Relaxed structures from a DFT study of these cases:
- the sublimation Ga2(C4H7O2)2(Et)4(s) → Ga2(C4H7O2)2(Et)4(g) (C4H7O2 has SMILES CC(=O)C(C)[O-]); molecular crystal, 2 formula units per primitive cell, hypothetical packing copied from the Al analogue, an ordered model of a disordered crystal
- the sublimation 1/2 Ga2(C4H7O2)2(Et)4(s) → GaC8H17O2(g) (C4H7O2 has SMILES CC(=O)C(C)[O-]); molecular crystal, 2 formula units per primitive cell, hypothetical packing copied from the Al analogue, an ordered model of a disordered crystal
- solid Ga2(C4H7O2)2(Et)4 (C4H7O2 has SMILES CC(=O)C(C)[O-]); molecular crystal, 2 formula units per primitive cell, hypothetical packing copied from the Al analogue, an ordered model of a disordered crystal
- gaseous Ga2(C4H7O2)2(Et)4 (C4H7O2 has SMILES CC(=O)C(C)[O-]); 2 formula units per primitive cell, hypothetical packing copied from the Al analogue, an ordered model of a disordered crystal
- gaseous GaC8H17O2, the monomer of Ga2(C4H7O2)2(Et)4 (C4H7O2 has SMILES CC(=O)C(C)[O-]); 2 formula units per primitive cell, hypothetical packing copied from the Al analogue, an ordered model of a disordered crystal

They can include metastable forms, forms that only their symmetry keeps from distorting, and reference structures, such as a clean host or a free molecule. Many lattices were held, and may come from another functional.

The crystal (GaC8H17O2), relaxed in rev-vdW-DF2 with the lattice free:
{"group": "P-1", "cell": {"a": 7.149, "b": 8.776, "c": 16.823, "alpha": 85.0, "beta": 86.19, "gamma": 78.3}, "sites": [["C", "2i", 0.0248, 0.2779, 0.3749], ["C", "2i", 0.0463, 0.3669, 0.912], ["C", "2i", 0.0785, 0.2201, 0.6661], ["C", "2i", 0.1279, 0.7932, 0.5753], ["C", "2i", 0.13, 0.2246, 0.9673], ["C", "2i", 0.1582, 0.779, 0.8103], ["C", "2i", 0.1964, 0.3114, 0.6073], ["C", "2i", 0.2502, 0.9313, 0.1657], ["C", "2i", 0.2665, 0.871, 0.8544], ["C", "2i", 0.3615, 0.2018, 0.5673], ["C", "2i", 0.3628, 0.5149, 0.3936], ["C", "2i", 0.3697, 0.7945, 0.9284], ["C", "2i", 0.4132, 0.7977, 0.1427], ["C", "2i", 0.4407, 0.4567, 0.3123], ["C", "2i", 0.4866, 0.3543, 0.0918], ["C", "2i", 0.4966, 0.9063, 0.3816], ["Ga", "2i", 0.1487, 0.4117, 0.4349], ["Ga", "2i", 0.3971, 0.1276, 0.9343], ["H", "2i", 0.0108, 0.1436, 0.6335], ["H", "2i", 0.0355, 0.6968, 0.3043], ["H", "2i", 0.0397, 0.648, 0.6768], ["H", "2i", 0.0422, 0.1341, 0.9683], ["H", "2i", 0.0454, 0.3361, 0.8498], ["H", "2i", 0.0652, 0.8716, 0.5248], ["H", "2i", 0.069, 0.8553, 0.7665], ["H", "2i", 0.0691, 0.7167, 0.8522], ["H", "2i", 0.1024, 0.5795, 0.0698], ["H", "2i", 0.1292, 0.257, 0.0293], ["H", "2i", 0.1312, 0.4591, 0.9112], ["H", "2i", 0.1362, 0.1858, 0.3496], ["H", "2i", 0.1419, 0.8909, 0.2077], ["H", "2i", 0.1658, 0.1493, 0.7125], ["H", "2i", 0.1754, 0.9898, 0.1127], ["H", "2i", 0.2012, 0.8621, 0.6106], ["H", "2i", 0.2397, 0.7026, 0.5494], ["H", "2i", 0.2564, 0.761, 0.9714], ["H", "2i", 0.2596, 0.6894, 0.7787], ["H", "2i", 0.2655, 0.3856, 0.6421], ["H", "2i", 0.3042, 0.0217, 0.194], ["H", "2i", 0.3115, 0.6424, 0.3892], ["H", "2i", 0.3308, 0.4851, 0.2673], ["H", "2i", 0.3547, 0.9245, 0.4128], ["H", "2i", 0.3549, 0.7067, 0.1167], ["H", "2i", 0.3793, 0.326, 0.1379], ["H", "2i", 0.4118, 0.4053, 0.0377], ["H", "2i", 0.4366, 0.4919, 0.7127], ["H", "2i", 0.4427, 0.5577, 0.8869], ["H", "2i", 0.461, 0.9788, 0.6262], ["H", "2i", 0.4764, 0.4884, 0.437], ["H", "2i", 0.4875, 0.7403, 0.1961], ["H", "2i", 0.4895, 0.3286, 0.3167], ["H", "2i", 0.4916, 0.8641, 0.3223], ["O", "2i", 0.0824, 0.4031, 0.5496], ["O", "2i", 0.2744, 0.0078, 0.8323], ["O", "2i", 0.375, 0.2033, 0.4936], ["O", "2i", 0.4614, 0.9005, 0.96]]}

A free molecule (16 C, 2 Ga, 34 H and 4 O atoms), relaxed in rev-vdW-DF2:
56
pbc="F F F"
H 2.195 -4.035 3.08
H 3.608 -3.054 2.607
H 2.862 -4.122 1.404
H -2.195 4.035 -3.08
H -3.608 3.054 -2.607
H -2.862 4.122 -1.404
H 3.382 -0.896 -0.835
H 4.012 -2.174 0.231
H 3.654 -0.544 0.891
H -3.382 0.896 0.835
H -4.012 2.174 -0.231
H -3.654 0.544 -0.891
H 0.804 2.69 3.321
H 0.768 2.373 1.572
H 1.657 1.286 2.642
H -3.074 -1.592 3.041
H -1.694 -2.66 3.345
H -3.135 -3.285 2.514
H -0.804 -2.69 -3.321
H -0.768 -2.373 -1.572
H -1.657 -1.286 -2.642
H 3.074 1.592 -3.041
H 1.694 2.66 -3.345
H 3.135 3.285 -2.514
H 1.591 -2.544 -0.225
H -1.591 2.544 0.225
H -1.423 1.648 2.676
H -0.527 0.565 3.739
H -1.282 -2.841 0.834
H -2.64 -1.76 0.526
H 1.423 -1.648 -2.676
H 0.527 -0.565 -3.739
H 1.282 2.841 -0.834
H 2.64 1.76 -0.526
O 0.898 -1.884 2.653
O -0.898 1.884 -2.653
C 1.741 -2.327 1.872
C -1.741 2.327 -1.872
O 1.016 -0.627 0.347
O -1.016 0.627 -0.347
C 2.646 -3.464 2.259
C -2.646 3.464 -2.259
C 3.326 -1.317 0.179
C -3.326 1.317 -0.179
C 0.739 1.891 2.562
C -2.472 -2.408 2.607
C -0.739 -1.891 -2.562
C 2.472 2.408 -2.607
C 1.874 -1.721 0.478
C -1.874 1.721 -0.478
C -0.513 1.024 2.737
C -1.855 -1.998 1.263
C 0.513 -1.024 -2.737
C 1.855 1.998 -1.263
Ga -0.642 -0.434 1.404
Ga 0.642 0.434 -1.404

A free molecule (16 C, 2 Ga, 34 H and 4 O atoms), relaxed in rev-vdW-DF2:
56
pbc="F F F"
H 1.969 2.463 3.986
H 0.665 3.706 3.861
H 2.171 3.86 2.914
H -0.72 -4.122 -3.805
H -2.1 -4.315 -2.69
H -2.115 -2.975 -3.852
H 3.476 0.673 0.794
H 3.549 1.869 2.109
H 3.012 2.362 0.469
H -3.378 -1.06 -0.618
H -3.519 -2.377 -1.807
H -2.749 -2.679 -0.215
H 0.041 2.98 -1.529
H -1.167 3.079 -2.829
H -0.283 1.565 -2.538
H -3.938 1.152 1.821
H -2.786 2.138 2.735
H -3.581 0.75 3.511
H 1.188 -3.304 2.655
H 0.306 -1.794 2.336
H 0.025 -3.205 1.313
H 2.355 1.656 -1.907
H 3.795 0.638 -1.715
H 3.22 1.054 -3.338
H 1.543 0.442 2.381
H -1.663 -0.838 -2.437
H -2.647 1.435 -1.574
H -2.317 2.85 -0.575
H -1.198 0.145 2.876
H -2.33 -0.831 1.944
H 2.71 -1.66 1.458
H 2.409 -3.066 0.438
H 2.548 -1.326 -2.735
H 1.134 -0.309 -2.991
O -0.297 2.743 1.711
O 0.388 -2.985 -1.813
C 0.797 2.407 2.164
C -0.762 -2.733 -2.175
O 0.837 0.739 0.441
O -0.72 -0.944 -0.584
C 1.431 3.145 3.311
C -1.461 -3.578 -3.205
C 2.983 1.558 1.219
C -2.874 -1.947 -1.027
C -0.761 2.424 -2.039
C -3.129 1.104 2.569
C 0.808 -2.648 1.853
C 2.887 0.785 -2.321
C 1.529 1.209 1.566
C -1.499 -1.538 -1.579
C -1.84 1.975 -1.047
C -1.98 0.203 2.097
C 1.92 -2.193 0.9
C 2 -0.463 -2.321
Ga -1.144 0.825 0.406
Ga 1.258 -1.043 -0.571

A free molecule (8 C, 1 Ga, 17 H and 2 O atoms), relaxed in rev-vdW-DF2:
28
pbc="F F F"
H 0.873 1.769 2.979
H 1.192 2.909 1.646
H 2.497 1.838 2.188
H 3.007 1.331 -1.705
H 2.972 2.362 -0.247
H 1.536 2.261 -1.322
H -2.436 1.689 -2.577
H -0.693 1.36 -2.459
H -1.595 1.901 -1.03
H -2.661 -3.058 0.638
H -1.985 -2.245 2.06
H -1.744 -3.988 1.838
H 2.712 -0.011 0.392
H -2.038 -0.811 -2.47
H -2.897 -0.288 -1.024
H 0.378 -2.726 1.205
H -0.299 -3.536 -0.206
O -0.2 0.407 1.118
O 1.203 -0.418 -0.976
C 0.942 0.898 1.024
C 1.412 1.898 2.032
C 2.373 1.695 -0.886
C -1.652 1.263 -1.927
C -1.785 -3.023 1.306
C 1.835 0.465 -0.125
C -1.936 -0.197 -1.559
C -0.493 -2.736 0.529
Ga -0.517 -1.011 -0.443

A free molecule (8 C, 1 Ga, 17 H and 2 O atoms), relaxed in rev-vdW-DF2:
28
pbc="F F F"
H 2.971 -0.712 -1.66
H 1.672 -1.545 -2.552
H 2.39 -2.342 -1.139
H -1.228 -1.976 -1.639
H -1.399 -3.081 -0.252
H 0.017 -3.233 -1.329
H -2.641 0.274 -1.427
H -1.368 1.099 -2.348
H -3.007 1.777 -2.304
H 1.024 -0.265 2.978
H 2.045 1.017 3.667
H 2.281 0.505 1.987
H 0.677 -2.121 0.779
H -2.759 2.262 0.171
H -1.463 3.056 -0.719
H -0.227 1.966 3.084
H 0.992 2.696 2.041
O 1.004 0.541 -0.642
O -0.861 -0.725 0.752
C 1.054 -0.703 -0.707
C 2.097 -1.366 -1.549
C -0.676 -2.521 -0.858
C -2.242 1.264 -1.696
C 1.513 0.697 2.755
C 0.041 -1.519 0.074
C -1.864 2.066 -0.445
C 0.495 1.74 2.28
Ga -0.538 1.147 0.698
